Relaxed structures from a DFT study of the etch step (*N)SiF3 + HF(g) + HF(g) → *NH + HF(g) + SiF4(g) (HF breaking the last Si-N back bond, with a second HF as the proton's relay; once the site has reacted with 2 HF) on β-Si3N4(0001) with 6.0 OH and 6.0 NH per nm²

They can include metastable forms, forms that only their symmetry keeps from distorting, and reference structures, such as a clean host or a free molecule. Many lattices were held, and may come from another functional. Learned potentials proposed many of the starting structures, and made any amorphous part.

A slab (5 F, 39 H, 60 N, 8 O and 45 Si atoms), relaxed in r2SCAN+rVV10 with the first 60 atoms held:
157
Lattice="13.1581 0 0 -6.5791 11.3953 0 0 0 27.5" pbc="T T F"
H 10.907 0.976 6
H 6.859 1.361 6
H 1.971 1.461 6
H 4.328 4.775 6
H 0.28 5.159 6
H 8.55 5.26 6
H -2.251 8.573 6
H 6.859 8.958 6
H 1.971 9.058 6
H 4.546 1.866 6.36
H -0.657 2.727 6.36
H 9.269 3.005 6.359
H -2.033 5.664 6.36
H 5.922 6.525 6.36
H 2.689 6.803 6.359
H 4.546 9.463 6.36
H -0.657 10.323 6.36
H -3.89 10.602 6.359
N 8.772 0 7.197
Si 10.487 0.212 7.197
Si 7.731 1.379 7.197
Si 1.52 2.207 7.197
N -0.203 2.392 7.197
N 4.609 2.426 7.197
N 8.752 2.779 7.197
N 2.193 3.798 7.197
Si 3.908 4.011 7.197
Si 1.152 5.177 7.197
Si 8.099 6.006 7.197
N -1.97 6.225 7.197
N 6.376 6.191 7.197
N 2.173 6.577 7.197
N -4.386 7.597 7.197
Si -2.672 7.809 7.197
Si 7.731 8.975 7.197
Si 1.52 9.804 7.197
N -0.203 9.989 7.197
N 4.609 10.023 7.197
N -4.406 10.375 7.197
N 4.386 0 8.649
N 10.985 1.02 8.649
N 1.97 1.372 8.649
N 6.783 1.406 8.649
Si 5.059 1.591 8.649
Si -1.152 2.42 8.649
Si 9.251 3.586 8.649
N -2.193 3.799 8.649
N 4.406 4.818 8.649
N 0.203 5.205 8.649
N 8.549 5.171 8.649
Si -1.52 5.389 8.649
Si 5.427 6.218 8.649
Si 2.672 7.384 8.649
N 4.386 7.597 8.649
N -2.173 8.617 8.649
N 1.97 8.969 8.649
N 6.782 9.003 8.649
Si 5.059 9.188 8.649
Si -1.152 10.017 8.649
Si -3.908 11.183 8.649
N 8.769 0.008 10.114
Si 10.488 0.203 10.096
Si 7.737 1.397 10.096
Si 1.501 2.213 10.095
N -0.224 2.405 10.097
N 4.628 2.42 10.092
N 8.766 2.794 10.099
Si 3.914 3.996 10.108
Si 1.159 5.19 10.115
Si 8.084 6.003 10.096
N -1.946 6.205 10.107
N 6.355 6.186 10.099
N 2.183 6.593 10.097
N 8.776 7.585 10.116
Si -2.66 7.789 10.099
Si 7.745 8.978 10.093
Si 1.505 9.814 10.093
N -0.219 9.99 10.099
N 4.616 10.014 10.096
N -4.377 10.362 10.09
N 2.197 3.803 10.168
N 2.002 1.328 11.445
N 6.789 1.437 11.545
Si 5.064 1.572 11.544
N 8.519 5.17 11.546
Si 2.663 7.422 11.548
N -2.163 8.586 11.549
N 1.954 8.993 11.543
N 6.802 9.01 11.541
N 10.982 1.001 11.552
Si -1.155 2.406 11.567
Si 9.252 3.606 11.56
N 4.404 4.802 11.579
N 0.244 5.197 11.585
Si -1.485 5.379 11.575
Si 5.408 6.226 11.552
N 4.386 7.613 11.647
Si 5.088 9.196 11.557
Si -1.158 9.987 11.567
Si -3.901 11.171 11.555
N -2.187 3.798 11.664
N -2.178 11.375 11.664
H 1.997 1.891 12.287
N 4.5 2.421 12.933
N 2.176 6.559 12.928
Si 10.457 0.22 13.001
Si 7.718 1.363 13.005
N -0.175 2.398 12.968
N 8.751 2.737 12.965
Si 8.13 6.028 13.004
N -2.036 6.245 12.958
N 6.417 6.245 12.96
Si -2.696 7.832 13.021
Si 7.733 8.975 13.015
Si 1.534 9.81 13.014
N -0.165 9.987 12.975
N 4.568 10.049 12.964
N -4.443 10.356 12.954
N 8.757 0.003 13.126
Si 3.949 4.034 13.064
Si 1.144 5.21 13.09
N -4.391 7.607 13.133
H 0.203 1.484 13.196
H 4.044 1.766 13.562
H 9.528 2.646 13.62
N 2.288 3.977 13.599
H -2.485 5.622 13.631
H 6.143 7.004 13.591
H 4.127 9.414 13.633
H -0.487 10.683 13.65
H 2.835 6.654 13.699
H -0.692 2.715 13.782
H -3.87 10.511 13.778
H 5.601 5.204 13.941
H 8.44 4.231 14.213
H -0.639 5.887 14.151
O 10.932 1.1 14.312
O 6.75 1.321 14.32
H 6.029 1.97 14.293
O 4.761 4.779 14.302
O 8.616 5.184 14.311
O 0.123 5.31 14.338
O -2.233 8.662 14.342
H -1.308 8.947 14.298
O 6.751 8.888 14.318
H 6.056 9.563 14.304
O 2.093 9.059 14.353
F 2.182 1.446 14.517
H 1.808 8.15 14.502
Si 2.004 2.978 14.951
H 10.508 0.84 15.137
H 4.169 5.79 15.09
F 3.727 6.595 15.502
F 0.628 3.024 15.685
F 3.171 3.146 15.994
H 2.553 5.962 16.48
F 1.816 5.486 16.813

A slab (5 F, 39 H, 60 N, 8 O and 45 Si atoms), relaxed in r2SCAN+rVV10 with the first 60 atoms held:
157
Lattice="13.1581 0 0 -6.5791 11.3953 0 0 0 27.5" pbc="T T F"
H 10.907 0.976 6
H 6.859 1.361 6
H 1.971 1.461 6
H 4.328 4.775 6
H 0.28 5.159 6
H 8.55 5.26 6
H -2.251 8.573 6
H 6.859 8.958 6
H 1.971 9.058 6
H 4.546 1.866 6.36
H -0.657 2.727 6.36
H 9.269 3.005 6.359
H -2.033 5.664 6.36
H 5.922 6.525 6.36
H 2.689 6.803 6.359
H 4.546 9.463 6.36
H -0.657 10.323 6.36
H -3.89 10.602 6.359
N 8.772 0 7.197
Si 10.487 0.212 7.197
Si 7.731 1.379 7.197
Si 1.52 2.207 7.197
N -0.203 2.392 7.197
N 4.609 2.426 7.197
N 8.752 2.779 7.197
N 2.193 3.798 7.197
Si 3.908 4.011 7.197
Si 1.152 5.177 7.197
Si 8.099 6.006 7.197
N -1.97 6.225 7.197
N 6.376 6.191 7.197
N 2.173 6.577 7.197
N -4.386 7.597 7.197
Si -2.672 7.809 7.197
Si 7.731 8.975 7.197
Si 1.52 9.804 7.197
N -0.203 9.989 7.197
N 4.609 10.023 7.197
N -4.406 10.375 7.197
N 4.386 0 8.649
N 10.985 1.02 8.649
N 1.97 1.372 8.649
N 6.783 1.406 8.649
Si 5.059 1.591 8.649
Si -1.152 2.42 8.649
Si 9.251 3.586 8.649
N -2.193 3.799 8.649
N 4.406 4.818 8.649
N 0.203 5.205 8.649
N 8.549 5.171 8.649
Si -1.52 5.389 8.649
Si 5.427 6.218 8.649
Si 2.672 7.384 8.649
N 4.386 7.597 8.649
N -2.173 8.617 8.649
N 1.97 8.969 8.649
N 6.782 9.003 8.649
Si 5.059 9.188 8.649
Si -1.152 10.017 8.649
Si -3.908 11.183 8.649
N 8.774 0.011 10.116
Si 10.495 0.207 10.1
Si 7.735 1.396 10.097
Si 1.503 2.21 10.098
N -0.22 2.414 10.092
N 4.628 2.417 10.091
N 8.759 2.795 10.099
Si 3.922 3.995 10.117
Si 1.16 5.188 10.11
Si 8.082 6.003 10.096
N -1.949 6.207 10.103
N 6.354 6.191 10.099
N 2.181 6.591 10.094
N 8.776 7.584 10.117
Si -2.662 7.793 10.1
Si 7.743 8.974 10.093
Si 1.51 9.818 10.093
N -0.214 9.988 10.098
N 4.618 10.014 10.098
N -4.372 10.352 10.084
N 2.2 3.804 10.191
N 2.002 1.313 11.435
N 6.785 1.434 11.546
Si 5.058 1.557 11.539
N 8.516 5.173 11.547
Si 2.657 7.422 11.541
N 1.959 8.996 11.543
N 6.803 9.007 11.542
Si -3.898 11.158 11.549
N 11.001 1.009 11.553
Si -1.149 2.424 11.564
Si 9.239 3.606 11.56
N 4.426 4.797 11.589
N 0.227 5.193 11.574
Si -1.509 5.377 11.567
Si 5.415 6.234 11.561
N -2.152 8.578 11.552
Si 5.088 9.197 11.561
Si -1.149 9.979 11.569
N 10.956 3.8 11.653
N 4.379 7.613 11.652
N -2.174 11.362 11.654
H 2.015 1.83 12.305
N 4.463 2.398 12.911
N -0.139 2.528 12.939
N 2.137 6.545 12.901
N -4.438 10.352 12.948
Si 10.466 0.23 12.999
Si 7.714 1.361 13.007
N 8.739 2.74 12.968
Si 8.128 6.036 13.005
N -2.036 6.237 12.963
N 6.428 6.272 12.952
Si -2.689 7.833 13.028
Si 7.738 8.974 13.018
Si 1.547 9.81 13.019
N -0.156 9.982 12.983
N 4.573 10.056 12.967
N 8.765 0.008 13.115
Si 4.071 4.028 13.095
Si 1.087 5.213 13.076
N -4.382 7.609 13.139
H 0.323 1.67 13.218
H 3.991 1.779 13.565
H 9.518 2.648 13.621
H -2.515 5.615 13.617
H 6.137 7.004 13.603
H 4.127 9.424 13.634
H -0.475 10.69 13.646
H 2.723 6.733 13.71
H -0.653 2.84 13.758
H -3.919 10.573 13.792
N 2.385 4.124 13.852
H 5.62 5.206 14.103
F 2.152 1.622 14.25
H 8.43 4.238 14.218
H -0.678 5.839 14.173
O 10.958 1.142 14.276
O 6.753 1.292 14.326
O 8.62 5.188 14.31
O -2.207 8.649 14.348
O 6.756 8.905 14.322
H -1.292 8.962 14.272
O 2.141 9.074 14.347
H 6.069 9.588 14.292
H 6.036 1.94 14.367
O 4.79 4.748 14.358
O 0.103 5.279 14.357
H 2.67 4.898 14.473
H 1.79 8.251 14.709
H 10.649 0.86 15.143
Si 2.052 2.936 15.282
F 0.598 2.481 15.754
F 2.366 6.705 15.833
F 3.408 2.471 15.995
H 2.103 5.852 16.167
F 1.965 4.288 16.289

A slab (5 F, 39 H, 60 N, 8 O and 45 Si atoms), relaxed in r2SCAN+rVV10 with the first 60 atoms held:
157
Lattice="13.1581 0 0 -6.5791 11.3953 0 0 0 27.5" pbc="T T F"
H 10.907 0.976 6
H 6.859 1.361 6
H 1.971 1.461 6
H 4.328 4.775 6
H 0.28 5.159 6
H 8.55 5.26 6
H -2.251 8.573 6
H 6.859 8.958 6
H 1.971 9.058 6
H 4.546 1.866 6.36
H -0.657 2.727 6.36
H 9.269 3.005 6.359
H -2.033 5.664 6.36
H 5.922 6.525 6.36
H 2.689 6.803 6.359
H 4.546 9.463 6.36
H -0.657 10.323 6.36
H -3.89 10.602 6.359
N 8.772 0 7.197
Si 10.487 0.212 7.197
Si 7.731 1.379 7.197
Si 1.52 2.207 7.197
N -0.203 2.392 7.197
N 4.609 2.426 7.197
N 8.752 2.779 7.197
N 2.193 3.798 7.197
Si 3.908 4.011 7.197
Si 1.152 5.177 7.197
Si 8.099 6.006 7.197
N -1.97 6.225 7.197
N 6.376 6.191 7.197
N 2.173 6.577 7.197
N -4.386 7.597 7.197
Si -2.672 7.809 7.197
Si 7.731 8.975 7.197
Si 1.52 9.804 7.197
N -0.203 9.989 7.197
N 4.609 10.023 7.197
N -4.406 10.375 7.197
N 4.386 0 8.649
N 10.985 1.02 8.649
N 1.97 1.372 8.649
N 6.783 1.406 8.649
Si 5.059 1.591 8.649
Si -1.152 2.42 8.649
Si 9.251 3.586 8.649
N -2.193 3.799 8.649
N 4.406 4.818 8.649
N 0.203 5.205 8.649
N 8.549 5.171 8.649
Si -1.52 5.389 8.649
Si 5.427 6.218 8.649
Si 2.672 7.384 8.649
N 4.386 7.597 8.649
N -2.173 8.617 8.649
N 1.97 8.969 8.649
N 6.782 9.003 8.649
Si 5.059 9.188 8.649
Si -1.152 10.017 8.649
Si -3.908 11.183 8.649
N 8.775 0.014 10.112
Si 10.496 0.207 10.1
Si 7.734 1.395 10.098
Si 1.506 2.209 10.099
N -0.218 2.416 10.092
N 4.627 2.415 10.092
N 8.758 2.794 10.096
Si 3.924 3.994 10.117
Si 1.161 5.189 10.107
Si 8.081 6.004 10.094
N -1.953 6.209 10.101
N 6.353 6.189 10.099
N 2.179 6.592 10.096
N 8.773 7.584 10.113
Si -2.666 7.798 10.102
Si 7.742 8.975 10.093
Si 1.512 9.82 10.092
N -0.213 9.982 10.099
N 4.622 10.016 10.098
N -4.372 10.352 10.086
N 2.2 3.804 10.196
N 2.005 1.312 11.437
N 6.786 1.437 11.547
Si 5.061 1.555 11.543
N 8.518 5.174 11.544
Si 2.661 7.429 11.54
N 1.985 9.008 11.535
N 6.804 9.006 11.542
Si -3.89 11.156 11.55
N 11.007 1.009 11.553
Si -1.148 2.424 11.563
Si 9.232 3.601 11.558
N 10.95 3.797 11.648
N 4.422 4.799 11.586
N 0.221 5.196 11.572
Si -1.517 5.369 11.553
Si 5.413 6.233 11.561
N -2.158 8.575 11.561
Si 5.09 9.199 11.562
Si -1.14 9.972 11.577
N 4.382 7.614 11.652
N -2.169 11.358 11.655
H 2.071 1.841 12.298
N 4.464 2.406 12.911
N -0.146 2.557 12.944
N 2.14 6.544 12.897
N -4.426 10.345 12.949
Si 10.472 0.234 13.001
Si 7.709 1.354 13.013
N 8.735 2.74 12.967
Si 8.123 6.035 12.998
N -2.033 6.212 12.981
N 6.425 6.267 12.953
Si -2.679 7.829 13.039
Si 7.744 8.971 13.014
Si 1.559 9.816 13.013
N -0.131 9.956 12.959
N 4.579 10.057 12.971
N 8.776 0.015 13.11
Si 4.054 4.033 13.092
Si 1.105 5.204 13.058
N -4.377 7.604 13.12
H 0.381 1.726 13.192
H 4.018 1.788 13.584
H 9.515 2.643 13.617
H -2.604 5.599 13.571
H 6.133 6.998 13.605
H 4.14 9.425 13.642
H 2.678 6.81 13.717
H -0.557 10.434 13.748
H -0.695 2.777 13.771
N 2.363 4.111 13.829
H -3.954 10.613 13.806
H -0.792 5.78 13.93
H 5.6 5.2 14.116
F 2.147 1.615 14.24
H 8.445 4.236 14.203
O 10.967 1.151 14.273
O 6.766 1.3 14.341
O 8.632 5.188 14.298
O 0.065 5.397 14.316
O 6.769 8.901 14.322
O 2.154 9.028 14.315
H 6.087 9.591 14.299
H 6.055 1.952 14.395
O 4.754 4.766 14.359
O -2.219 8.619 14.38
H 2.633 4.855 14.496
H -1.348 8.42 14.751
H 1.531 8.469 14.815
H 10.667 0.873 15.145
H 0.274 6.614 15.189
Si 2.016 2.916 15.298
F 0.276 7.529 15.548
F 0.573 2.397 15.757
F 3.375 2.456 16.011
F 1.89 4.285 16.199

A slab (5 F, 39 H, 60 N, 8 O and 45 Si atoms), relaxed in r2SCAN+rVV10 with the first 60 atoms held:
157
Lattice="13.1581 0 0 -6.5791 11.3953 0 0 0 27.5" pbc="T T F"
H 10.907 0.976 6
H 6.859 1.361 6
H 1.971 1.461 6
H 4.328 4.775 6
H 0.28 5.159 6
H 8.55 5.26 6
H -2.251 8.573 6
H 6.859 8.958 6
H 1.971 9.058 6
H 4.546 1.866 6.36
H -0.657 2.727 6.36
H 9.269 3.005 6.359
H -2.033 5.664 6.36
H 5.922 6.525 6.36
H 2.689 6.803 6.359
H 4.546 9.463 6.36
H -0.657 10.323 6.36
H -3.89 10.602 6.359
N 8.772 0 7.197
Si 10.487 0.212 7.197
Si 7.731 1.379 7.197
Si 1.52 2.207 7.197
N -0.203 2.392 7.197
N 4.609 2.426 7.197
N 8.752 2.779 7.197
N 2.193 3.798 7.197
Si 3.908 4.011 7.197
Si 1.152 5.177 7.197
Si 8.099 6.006 7.197
N -1.97 6.225 7.197
N 6.376 6.191 7.197
N 2.173 6.577 7.197
N -4.386 7.597 7.197
Si -2.672 7.809 7.197
Si 7.731 8.975 7.197
Si 1.52 9.804 7.197
N -0.203 9.989 7.197
N 4.609 10.023 7.197
N -4.406 10.375 7.197
N 4.386 0 8.649
N 10.985 1.02 8.649
N 1.97 1.372 8.649
N 6.783 1.406 8.649
Si 5.059 1.591 8.649
Si -1.152 2.42 8.649
Si 9.251 3.586 8.649
N -2.193 3.799 8.649
N 4.406 4.818 8.649
N 0.203 5.205 8.649
N 8.549 5.171 8.649
Si -1.52 5.389 8.649
Si 5.427 6.218 8.649
Si 2.672 7.384 8.649
N 4.386 7.597 8.649
N -2.173 8.617 8.649
N 1.97 8.969 8.649
N 6.782 9.003 8.649
Si 5.059 9.188 8.649
Si -1.152 10.017 8.649
Si -3.908 11.183 8.649
N 8.769 0.012 10.108
Si 10.489 0.202 10.095
Si 7.735 1.397 10.097
Si 1.507 2.214 10.09
N -0.219 2.401 10.099
N 4.623 2.413 10.097
N 8.765 2.794 10.099
Si 3.918 3.998 10.11
Si 1.161 5.194 10.111
Si 8.082 6.003 10.095
N -1.968 6.204 10.1
N 6.357 6.189 10.099
N 2.184 6.598 10.103
N 8.771 7.587 10.114
Si -2.669 7.795 10.1
Si 7.742 8.977 10.094
Si 1.512 9.816 10.094
N -0.215 9.981 10.101
N 4.621 10.015 10.097
N -4.375 10.357 10.089
N 2.194 3.803 10.157
N 2.023 1.315 11.434
N 10.988 1.002 11.55
N 6.788 1.443 11.547
N 8.529 5.175 11.545
N 1.988 9.009 11.539
N 6.809 9.03 11.548
Si -3.878 11.154 11.549
Si 5.063 1.571 11.556
Si -1.147 2.401 11.569
Si 9.247 3.603 11.559
N 4.415 4.795 11.568
N 0.217 5.236 11.572
Si -1.507 5.375 11.553
Si 5.411 6.21 11.561
Si 2.677 7.431 11.553
N 4.399 7.611 11.648
N -2.163 8.577 11.56
Si 5.091 9.195 11.559
Si -1.139 9.972 11.578
N -2.186 3.79 11.668
N -2.163 11.364 11.674
H 2.289 1.931 12.191
N 4.476 2.429 12.933
N 2.177 6.587 12.94
Si 10.462 0.225 12.997
Si 7.715 1.362 13.006
N -0.15 2.373 12.965
N 8.745 2.744 12.968
Si 1.148 5.246 13.043
Si 8.117 6.03 13.001
N -2.037 6.211 12.982
N 6.42 6.237 12.959
Si -2.682 7.82 13.033
Si 7.742 8.975 13.017
Si 1.558 9.813 13.017
N -0.132 9.949 12.961
N 4.576 10.053 12.969
N -4.414 10.356 12.97
N 8.767 0.017 13.11
H 0.294 1.471 13.114
Si 3.905 4.048 13.062
N -4.382 7.606 13.125
H 1.715 3.084 13.418
N 2.217 3.965 13.375
H 9.529 2.643 13.613
H -2.605 5.596 13.572
H 6.12 6.961 13.615
H 4.124 9.422 13.633
H 4.125 1.807 13.656
H 2.818 6.695 13.721
H -3.76 10.42 13.746
H -0.553 10.436 13.747
H -0.656 2.603 13.813
H -0.773 5.765 13.939
H 8.458 4.235 14.195
H 5.419 5.191 14.15
O 10.934 1.103 14.318
O 6.76 1.338 14.332
H 6.063 2.01 14.318
O 4.528 4.843 14.339
O 8.643 5.186 14.301
O 0.093 5.411 14.314
O 6.758 8.909 14.32
O 2.153 9.079 14.347
H 6.051 9.573 14.264
O -2.231 8.629 14.372
H -1.346 8.452 14.722
H 1.575 8.429 14.784
H 10.464 0.845 15.119
H 0.289 6.626 15.122
F 0.284 7.536 15.52
F 3.321 2.548 15.805
F 0.794 2.822 15.891
F 2.285 4.879 16.35
Si 2.147 3.334 16.488
F 2.174 2.975 18.009

A slab (5 F, 39 H, 60 N, 8 O and 45 Si atoms), relaxed in r2SCAN+rVV10 with the first 60 atoms held:
157
Lattice="13.1581 0 0 -6.5791 11.3953 0 0 0 27.5" pbc="T T F"
H 10.907 0.976 6
H 6.859 1.361 6
H 1.971 1.461 6
H 4.328 4.775 6
H 0.28 5.159 6
H 8.55 5.26 6
H -2.251 8.573 6
H 6.859 8.958 6
H 1.971 9.058 6
H 4.546 1.866 6.36
H -0.657 2.727 6.36
H 9.269 3.005 6.359
H -2.033 5.664 6.36
H 5.922 6.525 6.36
H 2.689 6.803 6.359
H 4.546 9.463 6.36
H -0.657 10.323 6.36
H -3.89 10.602 6.359
N 8.772 0 7.197
Si 10.487 0.212 7.197
Si 7.731 1.379 7.197
Si 1.52 2.207 7.197
N -0.203 2.392 7.197
N 4.609 2.426 7.197
N 8.752 2.779 7.197
N 2.193 3.798 7.197
Si 3.908 4.011 7.197
Si 1.152 5.177 7.197
Si 8.099 6.006 7.197
N -1.97 6.225 7.197
N 6.376 6.191 7.197
N 2.173 6.577 7.197
N -4.386 7.597 7.197
Si -2.672 7.809 7.197
Si 7.731 8.975 7.197
Si 1.52 9.804 7.197
N -0.203 9.989 7.197
N 4.609 10.023 7.197
N -4.406 10.375 7.197
N 4.386 0 8.649
N 10.985 1.02 8.649
N 1.97 1.372 8.649
N 6.783 1.406 8.649
Si 5.059 1.591 8.649
Si -1.152 2.42 8.649
Si 9.251 3.586 8.649
N -2.193 3.799 8.649
N 4.406 4.818 8.649
N 0.203 5.205 8.649
N 8.549 5.171 8.649
Si -1.52 5.389 8.649
Si 5.427 6.218 8.649
Si 2.672 7.384 8.649
N 4.386 7.597 8.649
N -2.173 8.617 8.649
N 1.97 8.969 8.649
N 6.782 9.003 8.649
Si 5.059 9.188 8.649
Si -1.152 10.017 8.649
Si -3.908 11.183 8.649
N 8.77 0.008 10.108
Si 10.49 0.201 10.097
Si 7.74 1.398 10.095
Si 1.5 2.21 10.096
N -0.222 2.401 10.095
N 4.63 2.418 10.091
N 8.763 2.798 10.101
Si 3.916 3.995 10.108
Si 1.159 5.189 10.11
Si 8.084 6.004 10.098
N -1.944 6.206 10.108
N 6.354 6.184 10.102
N 2.179 6.593 10.095
N 8.775 7.588 10.115
Si -2.661 7.79 10.099
Si 7.744 8.98 10.096
Si 1.506 9.817 10.092
N -0.218 9.988 10.097
N 4.616 10.011 10.096
N -4.38 10.368 10.093
N 2.197 3.801 10.176
N 2.008 1.332 11.453
N 6.796 1.438 11.547
Si 5.072 1.565 11.538
Si 2.66 7.426 11.543
N 1.953 8.996 11.542
N 6.805 9.019 11.547
N 10.981 0.997 11.551
Si -1.159 2.404 11.564
Si 9.249 3.611 11.563
N -2.191 3.798 11.647
N 4.4 4.801 11.581
N 0.241 5.196 11.582
N 8.522 5.179 11.553
Si -1.492 5.374 11.574
Si 5.407 6.225 11.558
N 4.382 7.609 11.638
N -2.158 8.582 11.55
Si 5.087 9.192 11.558
Si -1.153 9.982 11.565
Si -3.894 11.171 11.557
N -2.172 11.37 11.659
H 2.115 1.936 12.262
N 4.49 2.412 12.91
N 2.158 6.569 12.923
Si 10.462 0.213 13.004
Si 7.729 1.373 13.008
N -0.179 2.437 12.955
N 8.758 2.747 12.973
Si 8.121 6.035 13.012
N -2.01 6.242 12.977
N 6.41 6.241 12.963
Si -2.692 7.826 13.022
Si 7.736 8.984 13.022
Si 1.539 9.816 13.015
N -0.163 9.989 12.976
N 4.562 10.038 12.96
N -4.429 10.37 12.971
N 8.759 0.009 13.124
H 0.344 1.583 13.119
Si 3.966 4.024 13.063
Si 1.16 5.198 13.059
N -4.387 7.614 13.129
H 4.106 1.785 13.608
H 9.535 2.686 13.634
N 2.299 3.985 13.612
H 6.11 6.97 13.618
H 4.137 9.404 13.639
H -0.478 10.701 13.638
H -2.456 5.611 13.65
H 2.837 6.662 13.68
H -0.75 2.59 13.781
H -3.777 10.427 13.75
H 5.615 5.11 14.015
H -0.581 5.972 14.095
O 10.965 1.071 14.308
O 6.756 1.321 14.322
H 6.062 1.995 14.329
H 8.487 4.265 14.272
O 4.752 4.727 14.339
O 8.602 5.225 14.336
O 0.137 5.339 14.347
O -2.222 8.67 14.334
O 6.763 8.898 14.328
H -1.305 8.98 14.258
H 6.059 9.563 14.32
O 2.095 9.082 14.36
H 1.887 8.153 14.504
H -1.042 4.315 14.947
F -1.908 3.93 15.036
H 4.224 6.032 15.039
H 10.512 0.889 15.138
Si 2.111 3.407 15.201
F 3.927 6.94 15.18
F 3.118 2.197 15.411
F 0.696 2.834 15.573
F 2.462 4.478 16.294

A slab (5 F, 39 H, 60 N, 8 O and 45 Si atoms), relaxed in r2SCAN+rVV10 with the first 60 atoms held:
157
Lattice="13.1581 0 0 -6.5791 11.3953 0 0 0 27.5" pbc="T T F"
H 10.907 0.976 6
H 6.859 1.361 6
H 1.971 1.461 6
H 4.328 4.775 6
H 0.28 5.159 6
H 8.55 5.26 6
H -2.251 8.573 6
H 6.859 8.958 6
H 1.971 9.058 6
H 4.546 1.866 6.36
H -0.657 2.727 6.36
H 9.269 3.005 6.359
H -2.033 5.664 6.36
H 5.922 6.525 6.36
H 2.689 6.803 6.359
H 4.546 9.463 6.36
H -0.657 10.323 6.36
H -3.89 10.602 6.359
N 8.772 0 7.197
Si 10.487 0.212 7.197
Si 7.731 1.379 7.197
Si 1.52 2.207 7.197
N -0.203 2.392 7.197
N 4.609 2.426 7.197
N 8.752 2.779 7.197
N 2.193 3.798 7.197
Si 3.908 4.011 7.197
Si 1.152 5.177 7.197
Si 8.099 6.006 7.197
N -1.97 6.225 7.197
N 6.376 6.191 7.197
N 2.173 6.577 7.197
N -4.386 7.597 7.197
Si -2.672 7.809 7.197
Si 7.731 8.975 7.197
Si 1.52 9.804 7.197
N -0.203 9.989 7.197
N 4.609 10.023 7.197
N -4.406 10.375 7.197
N 4.386 0 8.649
N 10.985 1.02 8.649
N 1.97 1.372 8.649
N 6.783 1.406 8.649
Si 5.059 1.591 8.649
Si -1.152 2.42 8.649
Si 9.251 3.586 8.649
N -2.193 3.799 8.649
N 4.406 4.818 8.649
N 0.203 5.205 8.649
N 8.549 5.171 8.649
Si -1.52 5.389 8.649
Si 5.427 6.218 8.649
Si 2.672 7.384 8.649
N 4.386 7.597 8.649
N -2.173 8.617 8.649
N 1.97 8.969 8.649
N 6.782 9.003 8.649
Si 5.059 9.188 8.649
Si -1.152 10.017 8.649
Si -3.908 11.183 8.649
N 8.766 0.009 10.092
Si 10.484 0.203 10.091
Si 7.741 1.397 10.093
Si 1.498 2.207 10.097
N -0.223 2.401 10.097
N 4.624 2.417 10.09
N 8.76 2.801 10.101
Si 3.917 3.995 10.104
Si 1.164 5.187 10.108
Si 8.086 6.004 10.096
N -1.938 6.208 10.11
N 6.356 6.186 10.1
N 2.182 6.593 10.102
N -4.379 7.587 10.119
Si -2.656 7.792 10.101
Si 7.741 8.975 10.099
Si 1.508 9.818 10.092
N -0.218 9.987 10.099
N 4.62 10.015 10.095
N -4.387 10.368 10.096
N 2.199 3.796 10.175
N 10.953 1.02 11.524
N 2.01 1.33 11.46
N 6.79 1.439 11.537
Si 5.074 1.566 11.536
N 8.524 5.178 11.548
N 1.963 9.006 11.539
Si -1.182 2.4 11.555
Si 9.246 3.606 11.567
N 4.398 4.807 11.572
N 0.246 5.172 11.581
Si -1.484 5.379 11.577
Si 5.404 6.232 11.551
Si 2.661 7.439 11.551
N 4.387 7.616 11.646
N -2.155 8.585 11.552
N 6.803 8.999 11.557
Si 5.079 9.213 11.57
Si -1.139 9.982 11.575
Si -3.89 11.165 11.559
N -2.192 3.806 11.664
N -2.169 11.369 11.67
H 2.239 1.956 12.227
N 4.495 2.427 12.902
N 2.138 6.586 12.926
N 4.584 10.103 12.927
Si 10.448 0.244 13.007
Si 7.716 1.373 13.002
N -0.297 2.339 13.007
N 8.731 2.762 12.981
Si 3.95 4.031 13.046
Si 8.131 6.028 13.005
N -2 6.246 12.974
N 6.412 6.229 12.965
Si -2.679 7.824 13.021
Si 7.737 8.978 13.013
Si 1.567 9.82 13.026
N -0.15 9.977 12.991
N -4.419 10.357 12.978
N 8.75 0.026 13.083
H 0.485 1.715 13.118
Si 1.162 5.22 13.058
N -4.378 7.608 13.142
H 4.143 1.803 13.621
H 9.513 2.615 13.628
H -0.273 3.134 13.628
N 2.282 3.958 13.58
H -2.449 5.622 13.645
H 6.122 6.991 13.585
H -0.457 10.705 13.639
H -3.727 10.378 13.723
H 2.667 6.848 13.754
H 4.596 9.576 13.794
H 5.572 5.178 13.978
H 11.7 1.554 14.189
H 8.474 4.237 14.209
O 10.83 1.12 14.325
O 6.734 1.308 14.31
H 6.068 2.008 14.348
O 4.716 4.772 14.32
O 8.618 5.196 14.32
O -2.228 8.677 14.336
O 6.692 8.897 14.284
H -1.311 8.993 14.257
O 2.159 9.07 14.329
O 0.166 5.137 14.351
H -0.549 5.791 14.357
H 1.662 8.473 14.91
H 4.176 5.879 15.121
H 7.092 8.687 15.134
Si 2.099 3.406 15.184
F 3.214 2.298 15.431
F 0.753 2.671 15.526
F 3.88 6.733 15.526
H 2.361 6.937 16.114
F 1.473 7.261 16.165
F 2.344 4.497 16.287
